Relaxed point defects in GaIn3As4 (I-42m)

Each is one defect in a periodic cell, named by the atoms that it adds and removes. Nearby atoms may have rearranged, and its site needn't be the most stable one. Unless it was free, the lattice is the bulk crystal's, which may come from another functional.

One As vacancy (As23Ga6In18, charge +3), relaxed in r2SCAN:
47
Lattice="2.9997 -8.9992 -5.9887 2.9997 8.9992 -5.9887 8.9992 -2.9997 5.9887" pbc="T T T"
In 6.011 -3.02 -9.044
In 9.305 -0.243 -8.665
In 5.756 3.296 -8.677
As 4.401 -4.415 -7.45
As 7.523 -1.604 -7.402
As 4.398 1.522 -7.409
In 6.331 -5.681 -6.268
Ga 9.031 -2.992 -5.991
Ga 3.045 -2.945 -6.007
In 6.016 0.018 -5.951
In 12.001 -0.026 -5.933
Ga 8.983 2.979 -5.942
In 5.96 5.977 -5.933
As 4.413 4.375 -4.553
As 7.634 -4.362 -4.473
As 13.529 -4.446 -4.541
As 4.425 -1.552 -4.548
As 10.4 -1.554 -4.543
As 7.582 1.565 -4.531
In 9.063 -6.011 -3.003
In 11.952 -2.986 -3.023
In 5.985 -2.941 -2.996
In 2.972 0.026 -3.043
In 8.991 0 -2.967
In 6.014 2.988 -3.001
In 11.982 2.967 -3.039
In 8.97 5.962 -3.037
As 10.532 -10.54 -1.489
As 1.46 -1.466 -1.483
As 7.483 -7.361 -1.387
As 10.59 -4.572 -1.438
As 4.633 -4.528 -1.389
As 7.42 -1.419 -1.421
As 4.578 1.377 -1.443
As 10.585 1.422 -1.446
As 7.414 4.574 -1.438
Ga 11.656 5.658 -0.359
In 8.99 -3.015 -0.027
Ga 6.039 0.011 0.005
Ga 11.975 -0.005 -0.017
In 8.974 2.964 -0.034
As 10.623 -7.422 1.378
As 7.43 -4.579 1.42
As 4.563 -1.408 1.396
As 10.565 -1.438 1.393
As 7.435 1.411 1.44
In 9.032 -0.029 2.945

One As vacancy (As23Ga6In18, charge -3), relaxed in r2SCAN:
47
Lattice="2.9997 -8.9992 -5.9887 2.9997 8.9992 -5.9887 8.9992 -2.9997 5.9887" pbc="T T T"
In 6.287 2.429 -9.123
In 5.97 -2.993 -8.931
As 7.642 -1.448 -7.554
As 4.388 1.578 -7.4
As 4.505 -4.546 -7.337
Ga 3.03 -3.118 -5.976
Ga 8.96 -2.951 -6.03
In 5.995 -0.029 -6.023
Ga 3.246 -8.516 -5.742
In 5.786 -6.519 -5.727
As 7.515 -4.486 -4.698
As 13.655 -4.35 -4.572
As 4.435 -1.619 -4.563
As 10.44 -1.594 -4.551
As 7.604 1.581 -4.586
As 4.418 4.461 -4.565
In 5.697 -8.423 -3.213
In 8.961 -5.961 -3.046
In 6.017 -3.101 -3.031
In 12.02 -3.06 -2.969
In 3.018 -0.053 -2.981
In 9 -0.011 -3.004
In 6.006 3.004 -3.038
As 10.542 -10.568 -1.457
As 4.519 -4.653 -1.494
As 4.609 1.422 -1.486
As 7.414 4.609 -1.459
As 7.433 -7.389 -1.427
As 10.586 -4.647 -1.413
As 7.432 -1.487 -1.45
As 1.363 -1.331 -1.375
As 10.568 1.434 -1.431
In 2.999 -2.967 -0.083
In 9.028 -8.977 -0.008
Ga 6.039 -5.931 -0.021
In 9.03 -3.026 0.017
Ga 5.974 -0.03 -0.048
Ga 11.978 -0.005 0.03
In 9.032 3.074 0.024
As 4.403 -1.267 1.435
As 7.412 1.441 1.392
As 10.732 -7.6 1.528
As 7.432 -4.557 1.49
As 10.559 -1.423 1.477
In 9.105 -6.029 3.023
In 5.913 -2.882 2.954
In 8.956 0.048 3.02

One As vacancy (As23Ga6In18, charge +1), relaxed in r2SCAN:
47
Lattice="2.9997 -8.9992 -5.9887 2.9997 8.9992 -5.9887 8.9992 -2.9997 5.9887" pbc="T T T"
In 6.058 -3.059 -8.906
As 7.606 -1.44 -7.531
As 4.521 1.598 -7.501
As 4.459 -4.503 -7.329
Ga 9.004 -2.927 -6.07
Ga 3.022 -3.01 -5.98
In 5.999 -0.006 -5.995
In 11.981 -0.005 -5.978
Ga 3.051 3.008 -6.049
In 5.993 5.987 -5.943
In 5.991 -6.065 -5.766
As 13.547 -4.503 -4.492
As 7.608 -4.36 -4.539
As 4.439 -1.574 -4.541
As 10.413 -1.571 -4.549
As 7.558 1.581 -4.534
As 4.426 4.397 -4.542
In 5.795 -8.593 -3.181
In 3.286 -6.125 -3.078
In 9.019 -5.956 -2.963
In 6.023 -2.972 -2.967
In 12.007 -2.966 -2.989
In 3.024 0.036 -3.018
In 8.983 0.006 -2.995
In 12.026 2.917 -3.029
In 5.972 2.977 -2.957
In 8.917 6.027 -3.024
As 10.551 -10.553 -1.485
As 1.468 -1.475 -1.492
As 7.418 -7.392 -1.433
As 4.606 -4.555 -1.413
As 10.619 -4.564 -1.419
As 7.437 -1.413 -1.402
As 4.532 1.414 -1.351
As 10.577 1.416 -1.441
As 7.413 4.574 -1.434
Ga 11.668 5.636 -0.317
Ga 6.016 -5.98 0.027
In 9.017 -3.004 0.01
Ga 5.986 -0.029 0.021
In 8.956 2.953 0
As 10.685 -7.526 1.427
As 10.623 -1.412 1.391
As 7.439 -4.559 1.461
As 4.449 -1.312 1.468
As 7.401 1.411 1.473
In 9.064 0.006 2.966

One As vacancy (As23Ga6In18, charge -1), relaxed in r2SCAN:
47
Lattice="2.9997 -8.9992 -5.9887 2.9997 8.9992 -5.9887 8.9992 -2.9997 5.9887" pbc="T T T"
Ga 5.856 0.231 -11.594
In 6.019 -3.061 -8.863
As 7.65 -1.376 -7.625
As 4.462 1.573 -7.505
As 4.532 -4.581 -7.218
Ga 9.034 -2.86 -6.104
In 6.003 -0.005 -6.035
Ga 3.033 2.997 -6.021
Ga 3.045 -3.051 -5.943
In 6.057 -6.252 -5.556
As 7.646 -4.308 -4.604
As 10.476 -1.547 -4.582
As 7.566 1.58 -4.561
As 4.421 4.427 -4.557
As 13.508 -4.539 -4.461
As 4.437 -1.562 -4.529
In 3.096 -6.544 -3.514
In 5.98 -8.579 -3.393
In 9.01 -5.921 -3.001
In 5.983 -3.058 -2.983
In 11.967 -3.041 -2.96
In 9.008 -0.009 -3.033
In 5.986 3 -2.999
In 3.002 0.004 -2.931
In 12.02 3.063 -2.902
As 4.441 -4.764 -1.659
As 7.401 -7.368 -1.486
As 7.452 -1.463 -1.453
As 10.558 -10.556 -1.425
As 10.595 -4.608 -1.374
As 4.588 1.441 -1.375
As 10.562 1.417 -1.434
As 7.42 4.587 -1.444
As 1.352 -1.262 -1.273
Ga 5.94 -5.964 -0.07
In 2.972 -3.056 -0.133
In 9.005 -8.914 -0.05
In 9.016 -3.007 0.035
Ga 6.025 -0.045 -0.029
In 8.953 2.964 0.021
As 4.512 -1.436 1.345
As 7.4 -4.58 1.428
As 10.611 -1.418 1.44
As 10.627 -7.46 1.487
As 7.403 1.393 1.485
In 5.972 -2.964 2.987
In 9.054 0.016 3.05

One As vacancy (As23Ga6In18, charge +2, atomic moments summing to 0.4 μB), relaxed in r2SCAN:
47
Lattice="2.9997 -8.9992 -5.9887 2.9997 8.9992 -5.9887 8.9992 -2.9997 5.9887" pbc="T T T"
In 6.032 -3.038 -8.974
In 6.011 3.076 -8.863
As 7.562 -1.536 -7.452
As 4.408 -4.448 -7.408
As 4.444 1.551 -7.436
In 6.192 -5.836 -6.079
Ga 3.02 -2.986 -5.985
Ga 9.023 -2.961 -6.033
In 6.006 0 -5.968
In 11.984 -0.024 -5.961
Ga 9.009 3.001 -5.943
In 5.982 5.98 -5.941
As 13.538 -4.475 -4.513
As 7.633 -4.353 -4.5
As 4.428 -1.572 -4.544
As 10.406 -1.567 -4.543
As 7.57 1.575 -4.536
As 4.421 4.393 -4.546
In 9.041 -5.988 -2.982
In 6.004 -2.959 -2.982
In 11.977 -2.982 -3.003
In 2.988 0.022 -3.038
In 8.989 0.007 -2.984
In 12.008 2.947 -3.026
In 5.996 2.99 -2.982
In 8.945 6.001 -3.023
In 6.022 -8.922 -2.945
As 10.546 -10.548 -1.479
As 1.466 -1.469 -1.479
As 7.456 -7.373 -1.401
As 10.602 -4.573 -1.426
As 4.632 -4.538 -1.388
As 7.432 -1.416 -1.418
As 4.565 1.381 -1.419
As 10.581 1.421 -1.445
As 7.416 4.574 -1.435
Ga 11.678 5.661 -0.316
In 9 -3.011 -0.011
Ga 6.019 -0.011 0.007
Ga 12.011 0.01 -0.034
In 8.97 2.962 -0.019
As 10.639 -7.478 1.409
As 4.522 -1.367 1.428
As 10.59 -1.425 1.388
As 7.437 -4.564 1.453
As 7.416 1.414 1.451
In 9.036 -0.017 2.946

One As vacancy (As23Ga6In18, charge -2, atomic moments summing to 0.6 μB), relaxed in r2SCAN:
47
Lattice="2.9997 -8.9992 -5.9887 2.9997 8.9992 -5.9887 8.9992 -2.9997 5.9887" pbc="T T T"
Ga 6.004 0.293 -11.645
In 6 -3.037 -8.889
As 7.646 -1.398 -7.603
As 4.428 1.582 -7.466
As 4.523 -4.57 -7.265
Ga 9.007 -2.884 -6.077
In 5.995 -0.01 -6.038
Ga 3.041 -3.086 -5.946
In 6.018 -6.313 -5.639
As 7.615 -4.358 -4.626
As 10.461 -1.559 -4.567
As 7.582 1.579 -4.576
As 4.415 4.444 -4.569
As 13.552 -4.479 -4.501
As 4.44 -1.584 -4.542
In 5.822 -8.467 -3.354
In 3.224 -6.6 -3.368
In 8.995 -5.941 -3.01
In 5.995 -3.069 -2.991
In 11.985 -3.047 -2.959
In 3.003 -0.025 -2.952
In 9.001 -0.006 -3.019
In 5.996 3.007 -3.028
As 4.473 -4.717 -1.583
As 7.401 -7.377 -1.466
As 7.412 4.598 -1.452
As 10.543 -10.57 -1.434
As 10.595 -4.628 -1.381
As 7.445 -1.47 -1.443
As 4.613 1.426 -1.439
As 10.559 1.429 -1.433
As 1.348 -1.302 -1.326
In 2.988 -3.014 -0.115
In 9.015 -8.935 -0.036
Ga 5.983 -5.943 -0.045
In 9.021 -3.017 0.032
Ga 5.998 -0.044 -0.026
Ga 12.002 -0.008 -0.01
In 8.973 3.005 0.022
As 4.443 -1.348 1.394
As 10.688 -7.545 1.508
As 7.41 -4.566 1.46
As 10.586 -1.421 1.46
As 7.404 1.406 1.454
In 9.063 -5.989 3.046
In 5.935 -2.921 2.969
In 9.01 0.018 3.048

One As vacancy (As23Ga6In18, charge -4, atomic moments summing to 0.6 μB), relaxed in r2SCAN:
47
Lattice="2.9997 -8.9992 -5.9887 2.9997 8.9992 -5.9887 8.9992 -2.9997 5.9887" pbc="T T T"
In 5.95 -2.972 -8.943
As 7.636 -1.509 -7.502
As 4.45 1.625 -7.456
As 4.475 -4.488 -7.359
Ga 8.968 -2.981 -5.992
In 5.998 -0.013 -6.041
Ga 3.01 2.976 -5.976
In 5.648 -6.442 -5.659
Ga 3.387 -8.532 -5.635
As 7.518 -4.502 -4.673
As 13.656 -4.331 -4.584
As 4.436 -1.594 -4.568
As 10.458 -1.572 -4.561
As 7.59 1.59 -4.574
As 4.416 4.461 -4.555
In 5.618 -8.604 -3.31
In 3.339 -6.492 -3.314
In 8.935 -5.991 -3.018
In 6.018 -3.092 -3.031
In 12.037 -3.026 -2.974
In 3.023 -0.049 -2.952
In 9.014 0.002 -3.012
In 5.979 2.993 -3
As 7.366 -7.463 -1.482
As 4.526 -4.671 -1.518
As 7.431 -1.46 -1.46
As 10.612 -10.601 -1.39
As 10.566 -4.605 -1.433
As 1.374 -1.351 -1.359
As 10.576 1.436 -1.422
As 4.555 1.456 -1.411
As 7.427 4.595 -1.446
In 3.027 -2.998 -0.087
In 9.033 -8.954 -0.048
Ga 11.996 -6.065 -0.006
Ga 6.037 -5.962 -0.048
In 9.017 -3.007 0.019
Ga 5.963 -0.03 -0.039
In 9.031 3.061 0.053
As 4.473 -1.35 1.438
As 7.405 1.426 1.411
As 10.67 -7.518 1.492
As 7.424 -4.572 1.466
As 10.567 -1.42 1.48
In 9.091 -6.004 3.014
In 5.978 -2.9 2.99
In 8.954 0.036 3.04

One Ga vacancy (As24Ga5In18, charge -3), relaxed in r2SCAN:
47
Lattice="2.9997 -8.9992 -5.9887 2.9997 8.9992 -5.9887 8.9992 -2.9997 5.9887" pbc="T T T"
In 5.888 -2.962 -9.043
As 7.582 -1.584 -7.48
As 4.429 1.577 -7.466
As 4.43 -4.461 -7.419
Ga 3.003 -3.04 -5.988
Ga 9.014 -2.987 -6.021
In 6.016 0 -6.031
Ga 3.003 2.978 -5.992
In 5.934 -6.068 -5.885
As 4.276 -7.732 -4.721
As 13.721 -4.294 -4.695
As 7.589 -4.421 -4.569
As 4.435 -1.57 -4.567
As 10.455 -1.579 -4.562
As 4.416 4.438 -4.558
As 7.584 1.585 -4.548
In 5.934 -8.904 -3.085
In 3.104 -6.071 -3.084
In 12.068 -3.102 -3.066
In 8.998 -6.008 -2.986
In 6.002 -3.012 -2.998
In 9.038 -0.001 -2.994
In 5.986 3.02 -2.984
In 2.934 -0.111 -2.926
As 7.407 -7.428 -1.426
As 4.573 -4.588 -1.43
As 10.575 -4.569 -1.418
As 7.43 -1.421 -1.426
As 4.545 1.427 -1.442
As 10.589 1.449 -1.424
As 7.461 4.581 -1.438
As 10.699 -10.706 -1.283
As 1.294 -1.295 -1.276
In 9.062 -9.048 -0.109
In 2.94 -2.951 -0.105
Ga 6.033 -5.968 0.012
Ga 5.962 0.002 0.001
In 9.004 -3.003 0.052
In 9.065 3.059 0.106
As 10.569 -7.452 1.439
As 4.538 -1.435 1.424
As 7.42 1.423 1.423
As 7.424 -4.57 1.509
As 10.578 -1.417 1.488
In 9.124 -5.947 3.063
In 6.05 -2.869 3.055
In 8.886 -0.059 3.069

One Ga vacancy (As24Ga5In18, charge -2, atomic moments summing to 0.6 μB), relaxed in r2SCAN:
47
Lattice="2.9997 -8.9992 -5.9887 2.9997 8.9992 -5.9887 8.9992 -2.9997 5.9887" pbc="T T T"
In 5.886 -2.943 -9.051
As 7.577 -1.583 -7.484
As 4.43 1.573 -7.474
As 4.444 -4.448 -7.42
Ga 3.002 -3.037 -5.989
Ga 9.007 -2.988 -6.016
In 6.005 -0.005 -6.031
Ga 3.01 2.983 -6.003
In 5.944 -6.06 -5.882
As 4.276 -7.729 -4.745
As 13.726 -4.276 -4.732
As 7.591 -4.421 -4.566
As 4.432 -1.577 -4.563
As 10.449 -1.59 -4.552
As 4.408 4.443 -4.559
As 7.571 1.574 -4.546
In 5.922 -8.897 -3.072
In 3.11 -6.082 -3.074
In 12.079 -3.113 -3.067
In 9 -6.005 -2.976
In 6.004 -3.01 -2.993
In 9.033 0.003 -2.988
In 5.985 3.018 -2.982
In 2.945 -0.087 -2.937
As 7.414 -7.436 -1.426
As 4.572 -4.588 -1.431
As 10.581 -4.568 -1.421
As 7.431 -1.421 -1.427
As 4.548 1.433 -1.437
As 10.583 1.449 -1.423
As 7.449 4.57 -1.428
As 10.677 -10.683 -1.327
As 1.305 -1.3 -1.306
In 2.948 -2.954 -0.062
In 9.051 -9.044 -0.044
Ga 6.016 -5.99 0.026
In 9.008 -3 0.041
Ga 5.971 0.002 0.001
In 9.064 3.051 0.119
As 4.541 -1.418 1.436
As 7.415 1.419 1.435
As 10.585 -7.448 1.452
As 7.422 -4.577 1.485
As 10.59 -1.414 1.468
In 6.035 -2.922 3.049
In 9.091 -5.952 3.058
In 8.935 -0.048 3.056

One In vacancy (As24Ga6In17, charge -3), relaxed in r2SCAN:
47
Lattice="2.9997 -8.9992 -5.9887 2.9997 8.9992 -5.9887 8.9992 -2.9997 5.9887" pbc="T T T"
Ga 6.005 -0.009 -11.939
In 6.112 -2.938 -8.888
In 8.933 -0.095 -8.895
In 5.902 2.941 -8.88
As 4.421 -4.411 -7.419
As 7.437 -1.427 -7.206
As 4.567 1.441 -7.207
Ga 8.965 -2.965 -6.089
In 6.002 -6.011 -5.986
In 11.967 -0.007 -5.961
In 6.004 5.974 -5.987
Ga 3.046 -2.965 -5.905
Ga 8.955 2.957 -5.924
As 4.572 -1.433 -4.761
As 7.422 1.424 -4.787
As 7.585 -4.413 -4.563
As 4.421 -7.571 -4.505
As 13.579 -4.418 -4.491
As 10.403 -1.607 -4.538
As 4.398 4.425 -4.543
In 5.901 -2.946 -3.09
In 3.065 -0.09 -3.096
In 8.929 0.095 -3.112
In 6.092 2.934 -3.116
In 8.995 -5.991 -2.991
In 11.998 2.999 -2.99
In 9 5.989 -3.001
In 12.064 -2.883 -2.907
As 7.425 -1.422 -1.493
As 4.573 1.431 -1.486
As 10.538 1.431 -1.453
As 7.426 4.543 -1.453
As 10.573 -10.578 -1.419
As 7.413 -7.42 -1.435
As 4.599 -4.579 -1.449
As 10.606 -4.583 -1.443
As 1.437 -1.408 -1.436
Ga 5.998 0 -0.051
Ga 12.042 -0.02 -0.104
In 9.019 -2.979 -0.038
In 9.023 3.022 0.014
As 10.575 -7.441 1.448
As 7.445 -4.559 1.415
As 4.575 -1.406 1.436
As 10.596 -1.407 1.419
As 7.421 1.42 1.432
In 9.016 -0.007 2.992

One In vacancy (As24Ga6In17, charge -2, atomic moments summing to 0.6 μB), loosely relaxed in r2SCAN:
47
Lattice="2.9997 -8.9992 -5.9887 2.9997 8.9992 -5.9887 8.9992 -2.9997 5.9887" pbc="T T T"
Ga 6.017 -0.002 -11.95
In 6.097 -2.928 -8.869
In 8.924 -0.088 -8.888
In 5.932 2.93 -8.874
As 4.426 -4.416 -7.421
As 7.438 -1.421 -7.178
As 4.56 1.45 -7.191
In 6.005 -6.016 -5.994
Ga 8.978 -2.976 -6.044
In 11.985 0.009 -5.968
Ga 3.023 2.984 -6.029
In 6.004 5.981 -5.991
Ga 3.056 -2.967 -5.901
Ga 8.951 2.96 -5.941
As 7.389 1.401 -4.863
As 4.608 -1.393 -4.836
As 7.576 -4.418 -4.563
As 4.43 -7.57 -4.517
As 13.589 -4.42 -4.512
As 10.427 -1.587 -4.53
As 4.409 4.443 -4.532
In 5.903 -2.922 -3.102
In 3.09 -0.101 -3.103
In 8.895 0.091 -3.116
In 6.087 2.905 -3.122
In 8.993 -5.993 -2.984
In 12 3.003 -2.982
In 12.072 -2.916 -2.892
As 4.599 -4.555 -1.467
As 1.45 -1.405 -1.453
As 7.409 -1.417 -1.485
As 4.576 1.423 -1.487
As 10.54 1.412 -1.472
As 7.417 4.538 -1.473
As 10.578 -10.575 -1.422
As 7.415 -7.421 -1.442
As 10.594 -4.589 -1.435
In 9.002 -2.987 -0.034
Ga 5.986 0.002 -0.028
In 9.021 3.018 0.017
As 7.429 -4.571 1.418
As 4.562 -1.415 1.449
As 10.577 -1.426 1.431
As 7.422 1.425 1.43
As 10.586 -7.439 1.467
In 6.004 -3.005 2.994
In 9.01 0.001 3.002

One interstitial As atom (As25Ga6In18, charge +1), relaxed in r2SCAN:
49
Lattice="2.9997 -8.9992 -5.9887 2.9997 8.9992 -5.9887 8.9992 -2.9997 5.9887" pbc="T T T"
In 5.982 -3.034 -8.978
In 9.008 -0.077 -8.92
In 6.035 3.011 -8.671
As 4.425 -4.459 -7.427
As 7.543 -1.601 -7.408
As 4.39 1.542 -7.318
In 6.089 -6.001 -6.058
In 11.732 0.042 -6.082
Ga 3.068 8.825 -6.089
Ga 8.981 -3.014 -6.007
In 6.002 6.014 -5.95
In 6.03 -0.01 -5.941
Ga 2.989 3.001 -5.934
As 4.576 -7.618 -4.631
As 13.607 -4.454 -4.58
As 7.596 -4.435 -4.575
As 4.445 -1.591 -4.567
As 10.346 -1.564 -4.561
As 7.615 1.585 -4.555
As 4.434 4.426 -4.54
In 12.093 -2.889 -3.123
In 9.073 -5.96 -3.039
In 6.032 -3.003 -3.041
In 3.043 0.001 -3.036
In 8.96 -0.012 -2.96
In 11.942 2.941 -2.957
In 6.024 2.991 -3.022
In 8.952 5.927 -3.041
As 10.554 -10.601 -1.524
As 7.371 -7.315 -1.542
As 10.644 -4.492 -1.538
As 1.499 -1.501 -1.528
As 4.625 1.397 -1.48
As 4.655 -4.494 -1.361
As 7.412 -1.454 -1.418
As 10.557 1.38 -1.403
As 7.412 4.56 -1.432
Ga 12.042 -5.917 -0.109
Ga 6.03 -5.985 0.023
In 9.054 -3.006 -0.039
Ga 6.011 -0.004 -0.009
In 8.998 2.998 -0.003
As 11.341 -9.617 0.759
As 10.587 -7.322 1.323
As 7.487 -4.577 1.435
As 10.581 -1.436 1.446
As 7.433 1.416 1.417
As 4.585 -1.406 1.451
In 9.004 -0.005 2.961

One interstitial As atom (As25Ga6In18, charge -1), loosely relaxed in r2SCAN:
49
Lattice="2.9997 -8.9992 -5.9887 2.9997 8.9992 -5.9887 8.9992 -2.9997 5.9887" pbc="T T T"
In 6.003 -3.093 -9.06
In 8.969 -0.009 -9.01
As 4.34 -4.489 -7.524
As 7.565 -1.626 -7.478
As 4.528 1.545 -7.543
In 6.006 -6.024 -6.136
Ga 8.988 -3.022 -6.025
In 6.011 -0.046 -6.035
Ga 8.891 2.954 -6.015
Ga 3.415 3.092 -6.025
Ga 2.999 8.996 -5.986
In 11.889 0.022 -5.933
As 4.302 -1.571 -4.705
As 4.717 4.679 -4.653
As 4.46 -7.562 -4.624
As 7.43 -4.344 -4.646
As 13.589 -4.424 -4.539
As 10.347 -1.587 -4.53
As 7.533 1.517 -4.548
As 2.482 2.306 -3.97
In 3.024 -5.978 -3.113
In 5.851 -2.93 -3.121
In 3.034 -0.007 -3.065
In 8.79 -5.862 -3.041
In 11.959 -3.007 -3.01
In 11.936 2.936 -2.958
In 5.995 3.026 -3.038
In 8.941 5.977 -3.013
In 8.947 -0.047 -2.921
As 4.558 -4.556 -1.507
As 10.505 -4.599 -1.487
As 7.279 -1.482 -1.49
As 1.393 -1.364 -1.526
As 4.65 1.389 -1.462
As 7.356 -7.41 -1.447
As 10.621 1.321 -1.355
As 7.431 4.533 -1.418
As 10.416 -10.634 -1.314
Ga 11.943 -6.059 -0.122
In 3.171 -2.763 -0.123
In 8.81 -3.209 -0.028
Ga 6.101 0.104 0.006
In 9.044 2.971 0.028
As 9.418 -0.891 0.778
As 10.529 -7.399 1.4
As 4.672 -1.301 1.436
As 7.293 -4.701 1.47
As 7.297 1.63 1.494
In 8.623 -0.007 3.073

One interstitial As atom (As25Ga6In18, charge -3), loosely relaxed in r2SCAN:
49
Lattice="2.9997 -8.9992 -5.9887 2.9997 8.9992 -5.9887 8.9992 -2.9997 5.9887" pbc="T T T"
In 5.992 -2.988 -8.957
In 5.824 3.108 -8.981
In 8.952 0.028 -8.913
As 4.448 -4.484 -7.439
As 7.564 -1.608 -7.364
As 4.294 1.655 -7.333
In 5.911 -0.007 -6.073
In 6.021 -6.016 -5.958
Ga 3.028 -3.099 -5.979
Ga 8.946 -3.139 -6.03
Ga 8.93 3.05 -5.973
Ga 3.077 -8.934 -5.877
In 12.026 0.023 -5.869
In 5.998 5.956 -5.901
Ga 2.929 2.958 -5.626
As 10.371 -1.726 -4.68
As 7.476 1.592 -4.613
As 7.581 -4.484 -4.478
As 4.465 -1.646 -4.545
As 4.412 -7.461 -4.441
As 13.645 -4.248 -4.377
As 4.482 4.398 -4.401
In 8.974 -0.023 -3.248
In 8.916 6.067 -2.976
In 8.991 -6.129 -2.936
In 6.04 -2.997 -2.933
In 11.904 -2.936 -2.923
In 6.04 2.921 -2.886
In 3.053 -0.237 -2.827
In 11.415 3.352 -2.676
As 11.263 0.783 -2.36
As 7.488 -1.352 -1.463
As 4.517 -4.56 -1.441
As 10.587 -4.626 -1.418
As 4.598 1.348 -1.358
As 7.418 4.559 -1.422
As 10.556 -10.591 -1.349
As 7.374 -7.435 -1.323
As 1.394 -1.501 -1.288
In 9.661 3.496 -0.469
As 9.813 0.912 -0.299
In 9.082 -2.944 -0.041
Ga 6.084 0.027 0.111
As 7.32 -4.384 1.302
As 7.503 1.502 1.435
As 10.452 -7.217 1.508
As 4.519 -1.353 1.462
As 10.617 -1.657 1.702
In 8.932 -0.055 3

One interstitial As atom (As25Ga6In18, charge +2, atomic moments summing to 0.6 μB), relaxed in r2SCAN:
49
Lattice="2.9997 -8.9992 -5.9887 2.9997 8.9992 -5.9887 8.9992 -2.9997 5.9887" pbc="T T T"
In 6.025 -2.998 -9.028
In 8.971 -0.042 -8.956
In 6.161 3.101 -8.64
As 4.467 -4.414 -7.474
As 7.551 -1.584 -7.428
As 4.422 1.579 -7.39
In 11.621 0.106 -6.157
In 6.043 -5.974 -6.062
Ga 3.065 -2.977 -6.095
Ga 8.97 -3.014 -6.026
In 6.015 0.001 -5.985
Ga 3.008 3.001 -5.959
Ga 9.013 3.043 -5.911
In 6.032 6.019 -5.893
As 4.449 -7.568 -4.639
As 7.586 -4.429 -4.589
As 13.607 -4.444 -4.611
As 4.444 -1.593 -4.59
As 10.342 -1.574 -4.577
As 7.583 1.582 -4.553
As 4.448 4.411 -4.546
In 9.085 -5.941 -3.066
In 6.071 -2.951 -3.061
In 12.062 -2.93 -3.097
In 3.064 0.001 -3.048
In 8.967 0.001 -2.983
In 11.966 2.891 -2.973
In 6.004 2.979 -2.994
In 8.962 5.935 -2.977
As 7.303 -7.231 -1.594
As 1.564 -1.563 -1.56
As 10.624 -10.554 -1.466
As 10.632 -4.527 -1.495
As 7.437 -1.432 -1.419
As 4.594 1.393 -1.442
As 10.563 1.37 -1.413
As 7.407 4.548 -1.42
As 4.729 -4.407 -1.316
Ga 0.123 -0.246 -0.165
In 9.044 -3.002 -0.026
Ga 6.019 -0.003 -0.007
In 9.006 2.981 -0.014
As 11.006 -9.921 0.977
As 10.622 -7.464 1.326
As 10.6 -1.444 1.436
As 7.443 1.409 1.423
As 7.503 -4.567 1.475
As 4.613 -1.382 1.489
In 9.058 0.03 2.949

One interstitial As atom (As25Ga6In18, charge -2, atomic moments summing to 0.5 μB), loosely relaxed in r2SCAN:
49
Lattice="2.9997 -8.9992 -5.9887 2.9997 8.9992 -5.9887 8.9992 -2.9997 5.9887" pbc="T T T"
In 5.988 -2.984 -8.969
In 5.843 3.103 -8.953
In 8.945 0.043 -8.91
As 4.441 -4.455 -7.435
As 7.586 -1.63 -7.382
As 4.362 1.598 -7.324
In 6.011 -5.997 -5.959
Ga 8.988 -3.154 -6.04
Ga 3.031 -3.058 -5.985
In 5.951 -0.058 -6.039
Ga 8.928 3.051 -5.957
Ga 3.042 -8.888 -5.883
In 11.995 0.051 -5.862
In 6.001 5.983 -5.891
Ga 2.99 2.938 -5.677
As 10.367 -1.716 -4.676
As 7.476 1.587 -4.609
As 7.588 -4.474 -4.495
As 4.455 -1.644 -4.522
As 4.405 -7.451 -4.445
As 13.635 -4.24 -4.398
As 4.478 4.411 -4.417
In 8.923 -0.052 -3.231
In 8.991 -6.098 -2.935
In 6.035 -3.013 -2.937
In 11.898 -2.929 -2.919
In 6.006 2.904 -2.909
In 3.017 -0.222 -2.834
In 11.614 3.232 -2.795
As 11.256 0.727 -2.398
As 7.438 4.542 -1.475
As 10.549 -10.533 -1.357
As 10.575 -4.608 -1.404
As 4.52 -4.549 -1.418
As 7.461 -1.378 -1.439
As 4.568 1.356 -1.362
As 7.369 -7.409 -1.33
As 1.357 -1.473 -1.262
As 9.826 0.857 -0.316
In 9.518 3.388 -0.332
In 9.058 -2.96 0.001
Ga 6.077 0.055 0.094
As 7.315 -4.409 1.376
As 7.5 1.542 1.422
As 10.491 -7.226 1.5
As 4.528 -1.328 1.465
As 10.617 -1.627 1.681
In 5.927 -2.889 3.019
In 8.949 -0.014 2.985

One interstitial Ga atom (As24Ga7In18, charge +3), relaxed in r2SCAN:
49
Lattice="2.9997 -8.9992 -5.9887 2.9997 8.9992 -5.9887 8.9992 -2.9997 5.9887" pbc="T T T"
In 6.01 -2.985 -8.972
In 8.973 -0.004 -8.992
As 4.46 -4.39 -7.39
As 7.565 -1.562 -7.421
As 4.445 1.583 -7.441
In 5.982 -6.015 -5.966
Ga 3.014 -3.024 -5.957
Ga 8.991 -2.976 -6.025
Ga 14.981 -2.968 -5.963
In 6 0.005 -6.011
In 11.996 0.003 -5.985
Ga 3.124 3.01 -5.985
As 7.638 -4.46 -4.593
As 4.438 -1.565 -4.557
As 10.441 -1.605 -4.582
As 7.549 1.612 -4.605
As 4.419 -7.572 -4.545
As 13.604 -4.388 -4.51
As 4.434 4.459 -4.53
In 8.99 0.008 -3.169
In 5.985 -3.103 -3.088
In 3.033 -5.993 -2.984
In 12.013 -2.965 -3
In 6 3.004 -3.026
In 8.972 -5.951 -2.909
In 3.029 -0.122 -2.903
As 4.54 1.461 -1.474
As 7.379 4.614 -1.484
As 10.536 -10.602 -1.411
As 7.428 -7.456 -1.448
As 4.594 -4.556 -1.426
As 10.656 -4.595 -1.445
As 1.367 -1.444 -1.388
As 7.444 -1.412 -1.413
As 10.539 1.419 -1.407
Ga 6.011 -6.012 -0.051
In 9 -3.182 0.014
In 3.008 -2.998 0
Ga 5.864 -0.005 -0.027
Ga 9.019 -0.016 -0.006
In 9 3.201 -0.017
As 10.587 -7.456 1.44
As 4.546 -1.425 1.447
As 10.564 -1.415 1.426
As 7.468 1.391 1.367
As 7.36 -4.613 1.464
In 9.066 -5.951 2.91
In 5.983 -2.976 2.981
In 9.01 -0.008 3.163
